Relaxed structures from a DFT study of Ti substituting for Si at the (131) twin boundary in C54 TiSi2

They can include metastable forms and reference structures, such as a clean host or a free molecule. Learned potentials proposed many of the starting structures, and made any amorphous part.

A periodic cell (Si95Ti49), relaxed in r2SCAN with the first 24 atoms held:
144
Lattice="6.2638 7.4844 0 -3.5063 7.4844 0 0 0 27.4326" pbc="T T T"
Ti 1.402 2.964 0.413
Si 0.336 5.353 0.404
Si -0.906 8.06 0.448
Si 3.979 8.061 0.448
Ti 2.78 10.448 0.413
Si 1.715 12.837 0.404
Si 0.205 0.773 0.925
Si 1.583 8.257 0.925
Ti -2.142 5.871 0.962
Ti 2.743 5.87 0.962
Si -1.057 3.393 1.124
Si 0.322 10.877 1.124
Si 1.327 4.375 25.55
Ti 0.109 6.912 25.626
Ti 4.994 6.912 25.626
Si 2.706 11.86 25.55
Si -0.995 9.371 25.68
Si 3.89 9.371 25.68
Si -2.344 6.435 25.895
Si 2.541 6.435 25.895
Si 0.037 1.687 26.008
Si 1.417 9.171 26.008
Ti -1.098 4.062 26.09
Ti 0.281 11.545 26.09
Ti 0.248 6.971 2.628
Ti 5.132 6.969 2.622
Si 1.448 4.498 2.735
Si -0.927 9.429 2.668
Si 3.958 9.427 2.665
Si 2.826 11.98 2.729
Ti 0.144 2.37 3.232
Si -1.002 4.825 3.229
Si 3.883 4.827 3.232
Ti 1.524 9.853 3.232
Si -2.201 7.364 3.293
Si 2.685 7.364 3.295
Ti 2.597 3.513 4.992
Si 1.422 5.984 4.962
Si 0.268 8.512 5.01
Si 5.151 8.51 5.008
Ti 3.974 10.991 4.987
Si 2.798 13.467 4.961
Ti -1.022 6.374 5.526
Ti 3.86 6.374 5.535
Si -2.178 8.849 5.505
Si 2.704 8.842 5.506
Si 0.153 3.892 5.566
Si 1.532 11.374 5.572
Si -1.122 2.478 7.212
Si 0.255 9.969 7.226
Si -2.277 5.027 7.278
Si 2.606 5.028 7.297
Ti -3.446 7.501 7.257
Ti 1.436 7.515 7.281
Ti 1.317 2.884 7.838
Si 0.16 5.378 7.784
Ti 2.7 10.359 7.823
Si 1.548 12.864 7.798
Si -1.012 7.894 7.856
Si 3.88 7.884 7.866
Si 0.014 1.51 9.548
Ti -1.094 4.011 9.497
Si -2.294 6.491 9.522
Si 2.592 6.507 9.545
Ti 0.253 11.523 9.506
Si 1.401 9.041 9.643
Si 1.319 4.402 10.121
Ti 0.135 6.86 10.132
Si -1.038 9.389 10.12
Si 3.805 9.412 10.126
Si 2.756 11.892 10.054
Ti 5.023 6.866 10.168
Si 0.042 3.06 11.812
Si -1.151 5.576 11.931
Ti -2.302 7.98 11.888
Ti 2.623 7.979 11.942
Ti 1.419 10.664 11.861
Si 3.703 5.546 11.981
Si 0.14 8.471 12.167
Si 5.067 8.517 12.211
Si 1.295 5.764 12.27
Si 2.686 13.164 12.281
Ti 2.393 3.383 12.415
Ti 3.936 10.885 12.392
Si 1.019 2.093 14.138
Ti -0.029 4.525 14.123
Si 2.441 9.651 14.094
Si -1.216 6.926 14.152
Si 3.689 6.893 14.181
Ti 1.355 12.03 14.218
Si 1.181 6.758 14.557
Ti 0.02 9.149 14.641
Si 2.581 14.232 14.586
Ti 4.894 9.101 14.716
Si 2.416 4.114 14.861
Si 3.827 11.588 14.863
Ti -2.377 8.008 16.349
Ti 2.509 8.028 16.305
Si -1.195 5.561 16.38
Si 3.677 5.568 16.409
Si -0.071 3.002 16.457
Si 1.31 10.477 16.467
Si -1.13 10.153 16.947
Ti 1.23 5.13 16.951
Si 0.079 7.628 16.996
Si 4.955 7.622 17.022
Si 3.761 10.151 16.97
Ti 2.611 12.619 16.95
Si -0.041 1.506 18.692
Ti -1.214 3.984 18.713
Si -2.395 6.465 18.73
Si 2.492 6.467 18.73
Si 1.341 8.992 18.681
Ti 0.161 11.464 18.707
Si 0.055 6.135 19.218
Si 4.936 6.13 19.229
Ti -1.1 8.6 19.249
Si 1.226 3.594 19.288
Ti 3.783 8.6 19.259
Si 2.604 11.08 19.291
Si 2.504 4.999 20.928
Si 3.881 12.485 20.934
Ti 1.324 7.468 20.984
Ti 6.209 7.468 20.987
Si 0.162 9.942 21.013
Si 5.047 9.943 21.018
Si 1.232 2.112 21.517
Ti 0.064 4.602 21.544
Si 2.609 9.598 21.518
Ti 1.442 12.083 21.549
Si -1.115 7.078 21.582
Si 3.769 7.077 21.585
Ti 2.503 3.464 23.244
Si 0.157 8.468 23.247
Si 5.041 8.467 23.249
Ti 3.881 10.948 23.245
Si 1.351 5.951 23.276
Si 2.731 13.436 23.277
Si 0.058 3.076 23.836
Si -1.08 5.593 23.772
Si 3.804 5.592 23.773
Si 1.436 10.56 23.836
Ti -2.28 8.089 23.867
Ti 2.605 8.089 23.868

A slab (Si95Ti49), relaxed in r2SCAN with the first 24 atoms held:
144
Lattice="6.2638 7.4844 0 -3.5063 7.4844 0 0 0 38.73" pbc="T T F"
Si 1.315 4.378 17.936
Si 2.694 11.862 17.936
Ti 0.093 6.913 18.009
Ti 4.978 6.913 18.009
Si -1.007 9.375 18.069
Si 3.877 9.375 18.069
Si -2.359 6.437 18.291
Si 2.526 6.437 18.291
Si 0.026 1.689 18.4
Si 1.405 9.173 18.4
Ti -1.11 4.064 18.481
Ti 0.269 11.548 18.481
Ti 1.395 2.971 20.236
Si 0.334 5.364 20.227
Ti 2.774 10.455 20.236
Si 1.713 12.848 20.227
Si -0.907 8.068 20.274
Si 3.978 8.069 20.274
Si 0.205 0.783 20.758
Ti -2.143 5.876 20.789
Ti 2.742 5.876 20.789
Si 1.584 8.267 20.758
Si -1.062 3.403 20.951
Si 0.317 10.887 20.951
Si 1.125 1.984 6.455
Ti -0.048 4.486 6.531
Si -1.427 7.039 6.454
Si 2.541 9.373 6.456
Ti 3.267 6.749 6.608
Ti 1.414 11.809 6.571
Si 2.44 4.061 6.835
Si 2.414 14.16 7.001
Ti 0.078 9.133 7.067
Ti 4.989 9.152 7.093
Si 3.819 11.467 7.144
Si 0.823 6.721 7.207
Si -1.216 5.578 8.692
Si -0.008 3.001 8.798
Si 3.704 5.461 8.795
Ti -2.43 7.991 8.756
Ti 2.429 7.973 8.832
Si 1.346 10.428 8.844
Ti 1.23 5.153 9.292
Si 4.908 7.585 9.29
Si -1.106 10.136 9.286
Si 3.791 10.123 9.293
Ti 2.622 12.589 9.315
Si -0.009 7.622 9.43
Si -0.063 1.496 11.023
Ti -1.228 3.98 11.07
Si 2.483 6.449 11.112
Si -2.413 6.464 11.094
Si 1.317 8.989 11.074
Ti 0.152 11.464 11.06
Si 1.214 3.587 11.646
Si 0.042 6.117 11.614
Si 4.93 6.112 11.619
Ti 3.768 8.588 11.638
Ti -1.13 8.596 11.658
Si 2.595 11.073 11.659
Si 2.493 4.981 13.31
Si 3.867 12.477 13.309
Ti 1.314 7.459 13.366
Ti 6.199 7.466 13.355
Si 0.147 9.934 13.404
Si 5.036 9.936 13.386
Si 1.214 2.116 13.896
Ti 0.05 4.592 13.926
Si 2.596 9.592 13.897
Ti 1.433 12.071 13.94
Si -1.13 7.073 13.964
Si 3.76 7.064 13.965
Ti 2.492 3.461 15.627
Si 0.142 8.467 15.634
Si 5.028 8.468 15.628
Ti 3.87 10.946 15.622
Si 1.337 5.946 15.659
Si 2.718 13.437 15.657
Si 0.045 3.075 16.223
Si -1.096 5.591 16.162
Si 3.79 5.591 16.158
Si 1.425 10.56 16.225
Ti -2.293 8.088 16.257
Ti 2.592 8.086 16.252
Ti 0.247 6.984 22.455
Ti 5.132 6.984 22.455
Si -0.931 9.443 22.499
Si 3.954 9.443 22.5
Si 1.446 4.512 22.565
Si 2.825 11.997 22.565
Ti 0.142 2.383 23.061
Si -1.002 4.841 23.062
Si 3.883 4.841 23.061
Si -2.202 7.376 23.123
Si 2.683 7.376 23.123
Ti 1.521 9.868 23.061
Ti 2.594 3.526 24.824
Si 1.421 5.994 24.792
Si 0.265 8.53 24.842
Si 5.15 8.53 24.842
Ti 3.972 11.01 24.824
Si 2.8 13.478 24.792
Si -2.18 8.864 25.34
Si 2.705 8.864 25.34
Si 0.153 3.91 25.412
Ti -1.021 6.393 25.377
Ti 3.864 6.393 25.377
Si 1.532 11.394 25.411
Si -1.116 2.518 27.073
Si -2.292 5.047 27.125
Si 2.593 5.047 27.125
Ti -3.456 7.523 27.082
Ti 1.429 7.523 27.082
Si 0.263 10.002 27.073
Si 0.148 5.389 27.642
Si 1.527 12.873 27.642
Ti 1.329 2.906 27.659
Si -1.017 7.915 27.689
Si 3.868 7.915 27.689
Ti 2.707 10.39 27.659
Si 0.065 1.583 29.442
Ti -1.116 4.065 29.436
Si -2.295 6.534 29.37
Si 2.59 6.533 29.37
Si 1.444 9.068 29.442
Ti 0.263 11.55 29.436
Ti 0.144 6.908 29.94
Ti 5.029 6.907 29.94
Si -0.979 9.385 29.92
Si 3.906 9.385 29.92
Si 1.332 4.484 30.039
Si 2.71 11.968 30.039
Si 0.065 2.946 31.633
Ti -2.279 8.081 31.645
Ti 2.606 8.081 31.645
Si 1.444 10.431 31.633
Si -1.158 5.635 31.718
Si 3.727 5.635 31.718
Ti 2.522 3.412 32.198
Si 1.284 5.927 32.206
Si 0.14 8.35 32.238
Si 5.025 8.349 32.238
Ti 3.901 10.896 32.198
Si 2.663 13.411 32.206

A slab (Si95Ti49), relaxed in r2SCAN with the first 24 atoms held:
144
Lattice="6.2638 7.4844 0 -3.5063 7.4844 0 0 0 38.73" pbc="T T F"
Si 1.315 4.378 17.936
Si 2.694 11.862 17.936
Ti 0.093 6.913 18.009
Ti 4.978 6.913 18.009
Si -1.007 9.375 18.069
Si 3.877 9.375 18.069
Si -2.359 6.437 18.291
Si 2.526 6.437 18.291
Si 0.026 1.689 18.4
Si 1.405 9.173 18.4
Ti -1.11 4.064 18.481
Ti 0.269 11.548 18.481
Ti 1.395 2.971 20.236
Si 0.334 5.364 20.227
Ti 2.774 10.455 20.236
Si 1.713 12.848 20.227
Si -0.907 8.068 20.274
Si 3.978 8.069 20.274
Si 0.205 0.783 20.758
Ti -2.143 5.876 20.789
Ti 2.742 5.876 20.789
Si 1.584 8.267 20.758
Si -1.062 3.403 20.951
Si 0.317 10.887 20.951
Si 1.093 1.936 6.496
Ti -0.033 4.476 6.539
Si -1.267 6.989 6.534
Si 3.618 6.989 6.534
Si 2.472 9.42 6.496
Ti 1.345 11.96 6.539
Si 1.173 6.692 7.026
Si 2.552 14.176 7.026
Si 2.395 4.011 7.105
Ti 0.054 9.142 7.096
Ti 4.939 9.142 7.096
Si 3.773 11.496 7.105
Si -1.223 5.549 8.695
Si 3.662 5.549 8.695
Si -0.026 2.968 8.813
Ti -2.409 7.976 8.791
Ti 2.476 7.976 8.791
Si 1.352 10.452 8.813
Ti 1.216 5.13 9.306
Si -1.107 10.135 9.293
Si 3.778 10.135 9.293
Ti 2.595 12.615 9.306
Si 0.038 7.598 9.37
Si 4.923 7.598 9.37
Si -0.063 1.495 11.052
Ti -1.227 3.973 11.074
Si -2.403 6.454 11.096
Si 2.482 6.454 11.096
Si 1.316 8.979 11.052
Ti 0.152 11.458 11.074
Si 0.042 6.115 11.611
Si 4.927 6.115 11.611
Ti -1.122 8.592 11.649
Ti 3.763 8.591 11.649
Si 1.215 3.589 11.654
Si 2.594 11.073 11.654
Si 2.49 4.988 13.308
Si 3.869 12.472 13.308
Ti 1.314 7.462 13.361
Ti 6.199 7.462 13.361
Si 0.15 9.936 13.394
Si 5.035 9.936 13.394
Si 1.216 2.11 13.899
Ti 0.051 4.591 13.93
Si 2.595 9.594 13.899
Ti 1.429 12.076 13.931
Si -1.127 7.067 13.967
Si 3.758 7.067 13.966
Ti 2.49 3.461 15.626
Si 0.143 8.468 15.632
Si 5.028 8.467 15.632
Ti 3.869 10.946 15.626
Si 1.339 5.949 15.658
Si 2.718 13.433 15.658
Si 0.044 3.076 16.224
Si -1.095 5.591 16.16
Si 3.79 5.59 16.16
Si 1.422 10.56 16.224
Ti -2.293 8.087 16.256
Ti 2.592 8.088 16.256
Ti 0.246 6.982 22.452
Ti 5.13 6.985 22.456
Si -0.932 9.441 22.493
Si 3.953 9.443 22.5
Si 1.445 4.511 22.564
Si 2.824 11.997 22.565
Ti 0.14 2.383 23.062
Si -1.005 4.84 23.062
Si 3.882 4.841 23.06
Si -2.204 7.376 23.125
Si 2.681 7.379 23.124
Ti 1.519 9.868 23.06
Ti 2.594 3.522 24.821
Si 1.419 5.993 24.791
Si 0.262 8.521 24.829
Si 5.143 8.537 24.849
Ti 3.97 11.012 24.824
Si 2.796 13.481 24.797
Si -2.181 8.859 25.33
Si 2.695 8.868 25.348
Si 0.152 3.912 25.415
Ti -1.022 6.387 25.375
Ti 3.859 6.396 25.375
Si 1.528 11.396 25.409
Si -1.127 2.52 27.071
Si -2.291 5.052 27.136
Si 2.589 5.061 27.136
Ti -3.458 7.532 27.088
Ti 1.426 7.51 27.092
Si 0.267 9.99 27.055
Ti 1.333 2.913 27.648
Si 0.146 5.373 27.646
Si 1.535 12.88 27.627
Si -1.013 7.907 27.668
Si 3.856 7.916 27.706
Ti 2.699 10.404 27.687
Si 0.064 1.609 29.415
Si -2.279 6.545 29.371
Ti 0.258 11.493 29.352
Ti -1.15 4.086 29.476
Si 2.629 6.48 29.464
Si 1.452 9.054 29.454
Ti 0.159 6.887 29.938
Ti 5.07 6.937 29.907
Si -0.974 9.369 29.881
Si 3.903 9.372 29.928
Si 1.355 4.448 30.098
Si 2.632 12.011 30.111
Si -0.004 2.918 31.596
Ti -2.251 8.145 31.601
Ti 2.572 8.089 31.655
Si 1.365 10.426 31.72
Si -1.078 5.652 31.806
Ti 3.937 5.457 31.85
Ti 2.403 3.225 32.237
Ti 3.852 10.892 32.189
Si 1.348 5.893 32.261
Si 4.972 8.143 32.273
Si 0.136 8.259 32.25
Si 2.822 13.569 32.303

A slab (Si95Ti49), relaxed in r2SCAN with the first 24 atoms held:
144
Lattice="6.2638 7.4844 0 -3.5063 7.4844 0 0 0 38.73" pbc="T T F"
Si 1.315 4.378 17.936
Si 2.694 11.862 17.936
Ti 0.093 6.913 18.009
Ti 4.978 6.913 18.009
Si -1.007 9.375 18.069
Si 3.877 9.375 18.069
Si -2.359 6.437 18.291
Si 2.526 6.437 18.291
Si 0.026 1.689 18.4
Si 1.405 9.173 18.4
Ti -1.11 4.064 18.481
Ti 0.269 11.548 18.481
Ti 1.395 2.971 20.236
Si 0.334 5.364 20.227
Ti 2.774 10.455 20.236
Si 1.713 12.848 20.227
Si -0.907 8.068 20.274
Si 3.978 8.069 20.274
Si 0.205 0.783 20.758
Ti -2.143 5.876 20.789
Ti 2.742 5.876 20.789
Si 1.584 8.267 20.758
Si -1.062 3.403 20.951
Si 0.317 10.887 20.951
Si 1.093 1.935 6.496
Ti -0.034 4.476 6.539
Si -1.267 6.989 6.534
Si 3.618 6.989 6.534
Si 2.471 9.42 6.496
Ti 1.345 11.96 6.539
Si 1.173 6.691 7.026
Si 2.551 14.176 7.026
Si 2.394 4.011 7.105
Ti 0.053 9.141 7.096
Ti 4.938 9.141 7.096
Si 3.773 11.495 7.105
Si -1.223 5.548 8.695
Si 3.662 5.548 8.695
Si -0.027 2.968 8.813
Ti -2.409 7.976 8.791
Ti 2.476 7.976 8.791
Si 1.352 10.452 8.813
Ti 1.215 5.13 9.306
Si -1.108 10.135 9.293
Si 3.777 10.134 9.293
Ti 2.594 12.615 9.306
Si 0.037 7.598 9.37
Si 4.922 7.598 9.37
Si -0.063 1.495 11.052
Ti -1.227 3.973 11.074
Si -2.404 6.454 11.096
Si 2.481 6.454 11.096
Si 1.316 8.979 11.052
Ti 0.152 11.457 11.074
Si 0.042 6.115 11.611
Si 4.927 6.115 11.611
Ti -1.122 8.591 11.649
Ti 3.763 8.591 11.649
Si 1.215 3.588 11.654
Si 2.594 11.073 11.654
Si 2.49 4.987 13.309
Si 3.869 12.472 13.309
Ti 1.314 7.462 13.362
Ti 6.199 7.462 13.361
Si 0.15 9.935 13.394
Si 5.035 9.936 13.394
Si 1.216 2.11 13.899
Ti 0.05 4.591 13.931
Si 2.595 9.594 13.899
Ti 1.429 12.076 13.931
Si -1.128 7.067 13.966
Si 3.757 7.067 13.966
Ti 2.49 3.461 15.626
Si 0.143 8.468 15.631
Si 5.028 8.467 15.632
Ti 3.869 10.945 15.626
Si 1.339 5.949 15.657
Si 2.718 13.433 15.658
Si 0.044 3.076 16.224
Si -1.095 5.59 16.16
Si 3.79 5.591 16.16
Si 1.423 10.56 16.224
Ti -2.293 8.087 16.256
Ti 2.592 8.088 16.256
Ti 0.246 6.985 22.457
Ti 5.131 6.982 22.454
Si -0.932 9.444 22.501
Si 3.955 9.441 22.497
Si 1.444 4.514 22.567
Si 2.823 11.993 22.562
Ti 0.141 2.385 23.063
Si -1.003 4.843 23.063
Si 3.881 4.84 23.06
Si -2.202 7.379 23.125
Si 2.683 7.374 23.118
Ti 1.52 9.866 23.059
Ti 2.589 3.534 24.829
Si 1.419 6.005 24.8
Si 5.152 8.52 24.833
Ti 3.972 11.002 24.817
Si 2.802 13.475 24.787
Si 0.266 8.539 24.851
Si -2.181 8.872 25.348
Si 2.706 8.852 25.333
Si 0.147 3.92 25.414
Ti -1.022 6.401 25.375
Ti 3.863 6.388 25.369
Si 1.527 11.39 25.408
Si -1.116 2.492 27.049
Si -2.282 5.035 27.11
Si 2.596 5.061 27.141
Ti -3.447 7.51 27.082
Ti 1.425 7.55 27.108
Si 0.247 10.005 27.083
Si 0.156 5.412 27.647
Ti 2.707 10.366 27.624
Si 1.552 12.862 27.625
Ti 1.313 2.915 27.682
Si -1.021 7.925 27.717
Si 3.872 7.898 27.689
Si 0.037 1.51 29.401
Ti -1.102 4.003 29.358
Si -2.293 6.474 29.355
Si 2.553 6.572 29.401
Ti 0.232 11.614 29.402
Si 1.419 9.19 29.538
Ti 5.022 6.84 29.95
Si 3.855 9.359 29.943
Si 2.754 11.851 29.92
Ti 0.115 6.979 30.021
Si -0.993 9.472 30.035
Si 1.28 4.518 30.103
Si 0.008 2.882 31.511
Si -1.203 5.523 31.59
Ti -2.356 7.972 31.65
Ti 2.542 8.088 31.702
Ti 1.376 10.998 31.843
Si 3.601 5.718 31.862
Ti 3.911 10.793 32.193
Ti 2.294 3.485 32.307
Si 1.171 5.966 32.25
Si 4.962 8.102 32.327
Si 0.064 8.673 32.262
Si 2.667 13.242 32.303

A slab (Si95Ti49, net moment 1.5 μB), relaxed in r2SCAN with the first 24 atoms held:
144
Lattice="6.2638 7.4844 0 -3.5063 7.4844 0 0 0 38.73" pbc="T T F"
Si 1.315 4.378 17.936
Si 2.694 11.862 17.936
Ti 0.093 6.913 18.009
Ti 4.978 6.913 18.009
Si -1.007 9.375 18.069
Si 3.877 9.375 18.069
Si -2.359 6.437 18.291
Si 2.526 6.437 18.291
Si 0.026 1.689 18.4
Si 1.405 9.173 18.4
Ti -1.11 4.064 18.481
Ti 0.269 11.548 18.481
Ti 1.395 2.971 20.236
Si 0.334 5.364 20.227
Ti 2.774 10.455 20.236
Si 1.713 12.848 20.227
Si -0.907 8.068 20.274
Si 3.978 8.069 20.274
Si 0.205 0.783 20.758
Ti -2.143 5.876 20.789
Ti 2.742 5.876 20.789
Si 1.584 8.267 20.758
Si -1.062 3.403 20.951
Si 0.317 10.887 20.951
Si 2.541 9.4 6.434
Si 1.126 1.975 6.458
Ti -0.057 4.477 6.532
Ti 3.288 6.789 6.52
Si -1.412 7.033 6.457
Ti 1.401 11.836 6.572
Si 2.421 4.06 6.883
Si 2.439 14.155 7.022
Ti 0.083 9.126 7.064
Ti 4.984 9.15 7.094
Si 3.807 11.471 7.143
Si 0.84 6.698 7.203
Si -1.221 5.571 8.702
Si -0.014 2.992 8.803
Si 3.701 5.491 8.762
Ti -2.427 7.987 8.762
Ti 2.437 7.975 8.812
Si 1.343 10.431 8.837
Ti 1.227 5.141 9.299
Si 4.911 7.586 9.304
Si -1.105 10.133 9.283
Si 3.788 10.126 9.293
Ti 2.614 12.588 9.323
Si -0.001 7.617 9.423
Si -0.063 1.493 11.028
Ti -1.229 3.978 11.073
Si -2.412 6.462 11.098
Si 2.484 6.45 11.104
Si 1.318 8.987 11.069
Ti 0.153 11.467 11.053
Si 1.216 3.587 11.645
Si 0.042 6.117 11.611
Si 4.929 6.112 11.621
Ti 3.766 8.589 11.641
Ti -1.128 8.594 11.657
Si 2.594 11.071 11.66
Si 2.493 4.981 13.308
Si 3.868 12.475 13.31
Ti 1.314 7.46 13.365
Ti 6.199 7.465 13.358
Si 0.148 9.935 13.402
Si 5.037 9.935 13.388
Si 1.215 2.115 13.895
Ti 0.051 4.592 13.926
Si 2.595 9.593 13.898
Ti 1.432 12.072 13.94
Si -1.129 7.072 13.964
Si 3.759 7.064 13.965
Ti 2.492 3.461 15.626
Si 0.142 8.468 15.632
Si 5.028 8.468 15.629
Ti 3.87 10.946 15.624
Si 1.337 5.946 15.658
Si 2.718 13.436 15.658
Si 0.045 3.076 16.223
Si -1.095 5.59 16.162
Si 3.79 5.591 16.158
Si 1.424 10.56 16.225
Ti -2.293 8.088 16.257
Ti 2.592 8.086 16.253
Ti 0.247 6.984 22.455
Ti 5.132 6.984 22.455
Si -0.931 9.443 22.499
Si 3.954 9.443 22.5
Si 1.446 4.512 22.565
Si 2.825 11.997 22.565
Ti 0.142 2.383 23.061
Si -1.002 4.841 23.062
Si 3.883 4.841 23.061
Si -2.202 7.376 23.123
Si 2.683 7.376 23.123
Ti 1.521 9.867 23.061
Ti 2.594 3.526 24.824
Si 1.421 5.994 24.792
Si 0.265 8.53 24.842
Si 5.15 8.53 24.842
Ti 3.972 11.01 24.824
Si 2.8 13.478 24.792
Si -2.18 8.864 25.34
Si 2.705 8.864 25.34
Si 0.153 3.91 25.412
Ti -1.021 6.393 25.377
Ti 3.864 6.393 25.377
Si 1.532 11.394 25.411
Si -1.116 2.518 27.073
Si -2.292 5.047 27.125
Si 2.593 5.047 27.125
Ti -3.456 7.523 27.082
Ti 1.428 7.523 27.082
Si 0.263 10.002 27.073
Si 0.148 5.388 27.642
Si 1.527 12.873 27.642
Ti 1.329 2.905 27.659
Si -1.017 7.915 27.689
Si 3.868 7.915 27.689
Ti 2.707 10.39 27.659
Si 0.065 1.583 29.442
Ti -1.116 4.065 29.436
Si -2.295 6.533 29.37
Si 2.59 6.533 29.37
Si 1.444 9.067 29.442
Ti 0.263 11.55 29.436
Ti 0.144 6.907 29.94
Ti 5.029 6.907 29.94
Si -0.979 9.385 29.92
Si 3.906 9.385 29.92
Si 1.332 4.483 30.04
Si 2.71 11.968 30.039
Si 0.065 2.946 31.633
Ti -2.279 8.081 31.645
Ti 2.606 8.081 31.645
Si 1.444 10.431 31.633
Si -1.158 5.634 31.718
Si 3.727 5.634 31.718
Ti 2.522 3.411 32.198
Si 1.284 5.927 32.206
Si 0.14 8.349 32.238
Si 5.025 8.349 32.238
Ti 3.901 10.896 32.198
Si 2.663 13.411 32.206
